Relaxed point defects in Ca2MgO3 (P-3m1)

Each is one defect in a periodic cell, named by the atoms that it adds and removes. Nearby atoms may have rearranged, and its site needn't be the most stable one. Unless it was free, the lattice is the bulk crystal's, which may come from another functional.

One interstitial Ag atom (AgCa18Mg9O27, charge +1), loosely relaxed in r2SCAN:
55
Lattice="-9.7709 0 0 -4.8854 -8.4618 0 -4.8854 2.8206 7.999" pbc="T T T"
Mg -6.434 -5.648 0.028
Mg -4.891 -2.88 0.027
Mg -8.172 -2.8 0.032
Mg -1.691 -2.807 0.046
Mg -0.053 0.001 0.036
Mg -3.245 -0.036 0.095
Ag -10.887 -6.81 0.217
O -13.06 -7.587 1.177
O -6.504 -7.516 1.19
O -11.465 -4.651 1.199
O -4.906 -4.715 1.178
O -8.066 -4.631 1.24
O -6.564 -1.994 1.228
O -9.801 -1.888 1.165
O -3.285 -1.911 1.194
O -9.546 -7.678 1.431
Ca -14.668 -6.592 2.61
Ca -13.061 -3.77 2.615
Ca -9.818 -3.756 2.597
Ca -8.198 -0.956 2.621
Ca -11.426 -0.944 2.577
Ca -8.118 -6.566 2.651
Ca -6.519 -3.777 2.674
Ca -4.913 -0.996 2.654
Ca -11.477 -6.567 2.767
O -9.846 -5.643 4.011
O -11.418 -2.825 4.002
O -8.198 -2.819 3.976
O -9.8 -0.009 4.01
O -6.579 0.029 4.023
O -3.278 -0.005 4.022
O -16.295 -5.661 4.051
O -13.1 -5.624 4.076
O -14.669 -2.825 4.06
Ca -12.997 -1.861 5.343
Ca -8.268 -4.738 5.371
Ca -9.79 -1.891 5.403
Ca -6.562 -1.788 5.385
Ca -11.422 0.891 5.375
Ca -4.932 0.943 5.426
Ca -14.752 -4.669 5.475
Ca -11.464 -4.686 5.466
Ca -8.219 0.963 5.477
O -16.66 -3.578 6.502
O -14.616 -0.881 6.823
O -13.088 1.796 6.826
O -9.846 -3.756 6.858
O -13.021 -3.697 6.869
O -11.425 -0.953 6.855
O -8.213 -0.899 6.856
O -9.871 1.842 6.893
O -6.565 1.885 6.87
Mg -8.33 -2.714 7.93
Mg -14.117 -2.403 7.884
Mg -11.576 2.246 7.954

One interstitial Ag atom (AgCa18Mg9O27, charge +3, atomic moments summing to 1.8 μB), relaxed in r2SCAN:
55
Lattice="-9.7709 0 0 -4.8854 -8.4618 0 -4.8854 2.8206 7.999" pbc="T T T"
Mg -8.048 -8.374 0.024
Mg -4.98 -8.375 0.023
Mg -6.515 -5.583 0.014
Mg -9.777 -5.541 0.027
Mg -3.256 -5.539 0.027
Mg -1.63 -2.769 0.02
Ag -11.4 -8.108 0.129
Mg -8.61 -2.988 0.139
Mg -4.423 -2.983 0.14
O -13.088 -7.378 1.191
O -9.711 -7.377 1.191
O -6.515 -7.443 1.194
O -11.402 -4.643 1.21
O -8.19 -4.625 1.183
O -4.841 -4.622 1.183
O -9.813 -1.835 1.185
O -3.217 -1.832 1.185
O -6.513 -1.79 1.322
Ca -14.648 -6.467 2.581
Ca -8.154 -6.469 2.583
Ca -6.516 -3.689 2.613
Ca -11.4 -0.907 2.572
Ca -8.168 -0.88 2.62
Ca -4.863 -0.879 2.622
Ca -11.401 -6.475 2.68
Ca -12.995 -3.706 2.699
Ca -9.807 -3.707 2.698
O -6.515 -5.541 3.985
O -8.151 -2.764 4.029
O -4.881 -2.765 4.029
O -9.744 0.066 3.968
O -6.515 0.077 4.003
O -3.286 0.064 3.969
O -13.039 -5.582 4.061
O -9.762 -5.582 4.061
O -11.4 -2.736 4.064
Ca -11.401 0.997 5.042
Ca -14.647 -4.631 5.438
Ca -8.153 -4.63 5.437
Ca -13.04 -1.822 5.436
Ca -9.762 -1.819 5.436
Ca -6.516 -1.797 5.367
Ca -8.125 0.998 5.417
Ca -4.905 0.997 5.417
Ca -11.401 -4.622 5.476
O -14.728 -0.905 6.842
O -11.404 -0.855 6.844
O -8.076 -0.903 6.842
O -13.049 -3.701 6.877
O -9.752 -3.7 6.877
O -16.285 -3.582 6.863
O -12.977 1.854 6.869
O -9.83 1.852 6.868
O -6.515 1.947 6.869
Mg -11.403 0.904 7.479

One interstitial Ag atom (AgCa18Mg9O27, charge -1), relaxed in r2SCAN:
55
Lattice="-9.7709 0 0 -4.8854 -8.4618 0 -4.8854 2.8206 7.999" pbc="T T T"
Mg -3.665 -5.407 0.049
Mg -6.519 -5.629 0.082
Mg -9.376 -5.393 0.054
Mg -11.398 -2.793 0.106
Mg -8.125 -2.826 0.083
Mg -4.903 -2.83 0.082
Mg -6.511 -0.462 0.069
Mg -9.797 -0.023 0.104
Mg -3.236 -0.024 0.103
O -6.519 -7.551 1.191
O -9.794 -1.868 1.196
O -3.239 -1.871 1.194
O -13.202 -7.637 1.28
O -9.611 -7.641 1.274
O -8.065 -4.658 1.277
O -4.964 -4.661 1.277
O -11.39 -4.491 1.285
O -6.515 -1.978 1.278
Ca -11.403 -6.584 2.468
Ca -14.67 -6.612 2.64
Ca -8.138 -6.614 2.637
Ca -13.012 -3.74 2.642
Ca -9.785 -3.737 2.649
Ca -11.402 -0.943 2.639
Ca -8.171 -0.943 2.649
Ca -4.861 -0.946 2.648
Ca -6.514 -3.77 2.925
O -16.292 -5.904 3.943
O -12.988 -5.668 3.998
O -9.816 -5.668 3.999
O -14.437 -2.699 3.958
O -8.356 -2.697 3.961
O -6.514 0.042 4.004
O -11.399 -2.821 4.077
O -13.029 -0.004 4.073
O -9.774 -0.004 4.075
O -6.51 -3.778 5.227
Ca -14.53 -4.773 5.446
Ca -8.265 -4.773 5.444
Ca -11.401 -4.706 5.442
Ca -12.997 -1.863 5.432
Ca -9.803 -1.863 5.433
Ca -6.516 -1.756 5.443
Ca -11.401 0.908 5.432
Ca -8.141 0.937 5.439
Ca -4.89 0.94 5.436
O -12.96 -3.712 6.905
O -9.847 -3.717 6.902
O -14.579 -0.897 6.904
O -11.4 -0.94 6.924
O -8.221 -0.901 6.903
O -13.023 1.795 6.908
O -9.776 1.794 6.904
O -6.516 1.877 6.856
Ag -16.288 -3.759 7.573

One interstitial Ag atom (AgCa18Mg9O27, atomic moments summing to 0.7 μB), relaxed in r2SCAN:
55
Lattice="-9.7709 0 0 -4.8854 -8.4618 0 -4.8854 2.8206 7.999" pbc="T T T"
Mg -6.518 -5.638 0.027
Mg -8.139 -2.827 0.026
Mg -4.892 -2.826 0.026
Mg -11.4 -2.799 0.076
Mg -9.795 -0.015 0.076
Mg -3.238 -0.014 0.074
Ag -11.409 -6.584 0.247
O -6.519 -7.519 1.173
O -8.066 -4.659 1.207
O -4.966 -4.659 1.208
O -6.516 -1.974 1.207
O -9.77 -1.885 1.173
O -3.264 -1.885 1.171
O -13.237 -7.645 1.284
O -9.575 -7.637 1.279
O -11.396 -4.469 1.281
Ca -14.674 -6.59 2.617
Ca -8.129 -6.588 2.616
Ca -13.031 -3.748 2.616
Ca -9.768 -3.747 2.618
Ca -8.157 -0.955 2.618
Ca -4.875 -0.954 2.615
Ca -11.402 -0.943 2.572
Ca -6.516 -3.763 2.704
Ca -11.398 -6.585 2.795
O -16.288 -5.705 3.994
O -13.018 -5.65 4.029
O -9.78 -5.648 4.034
O -14.605 -2.793 3.991
O -11.4 -2.819 4.023
O -8.193 -2.796 3.996
O -13.026 -0.005 4.022
O -9.777 -0.006 4.024
O -6.516 0.007 4.032
Ca -14.598 -4.739 5.399
Ca -8.194 -4.737 5.405
Ca -13.003 -1.869 5.371
Ca -9.798 -1.87 5.369
Ca -6.512 -1.821 5.403
Ca -11.401 0.906 5.37
Ca -11.399 -4.692 5.457
Ca -8.153 0.93 5.456
Ca -4.877 0.932 5.457
O -16.276 -3.766 6.16
O -11.4 -0.944 6.846
O -12.973 -3.717 6.852
O -9.831 -3.717 6.851
O -14.587 -0.917 6.851
O -8.214 -0.917 6.85
O -13.016 1.803 6.851
O -9.785 1.805 6.85
O -6.516 1.878 6.863
Mg -14.229 -2.575 7.938
Mg -8.582 -2.572 7.936
Mg -11.4 2.318 7.936

One interstitial Ag atom (AgCa18Mg9O27, charge +2, atomic moments summing to 0.9 μB), loosely relaxed in r2SCAN:
55
Lattice="-9.7709 0 0 -4.8854 -8.4618 0 -4.8854 2.8206 7.999" pbc="T T T"
Mg -8.061 -8.386 0.025
Mg -4.968 -8.382 0.026
Mg -6.517 -5.577 0.029
Mg -9.733 -5.543 0.032
Mg -3.3 -5.541 0.033
Mg -11.399 -2.797 0.018
Mg -8.536 -2.965 0.072
Mg -4.488 -2.96 0.071
Ag -11.402 -7.931 0.301
O -13.252 -7.393 1.195
O -9.553 -7.392 1.191
O -6.517 -7.447 1.189
O -11.4 -4.677 1.22
O -8.17 -4.614 1.18
O -4.862 -4.609 1.179
O -9.811 -1.877 1.174
O -3.217 -1.876 1.176
O -6.516 -1.784 1.348
Ca -11.4 -0.914 2.549
Ca -14.68 -6.463 2.603
Ca -8.123 -6.465 2.603
Ca -6.516 -3.684 2.627
Ca -8.188 -0.878 2.602
Ca -4.846 -0.881 2.602
Ca -11.404 -6.472 2.704
Ca -13.008 -3.712 2.689
Ca -9.794 -3.712 2.688
O -6.517 -5.535 4.031
O -14.645 -2.777 4.04
O -8.158 -2.775 4.04
O -9.757 0.046 3.96
O -3.275 0.044 3.958
O -6.514 0.06 3.971
O -13.034 -5.586 4.059
O -9.768 -5.589 4.057
O -11.4 -2.74 4.056
Ca -11.402 0.96 5.068
Ca -13.035 -1.816 5.426
Ca -9.767 -1.814 5.426
Ca -6.516 -1.808 5.362
Ca -8.116 0.975 5.404
Ca -4.913 0.976 5.406
Ca -14.647 -4.666 5.475
Ca -8.154 -4.662 5.473
Ca -11.399 -4.629 5.468
O -14.723 -0.928 6.841
O -8.077 -0.929 6.84
O -13.06 1.787 6.807
O -9.736 1.778 6.811
O -13.026 -3.679 6.854
O -9.776 -3.676 6.856
O -16.285 -3.561 6.865
O -11.407 -0.748 6.884
O -6.514 1.94 6.861
Mg -11.4 1.115 7.495
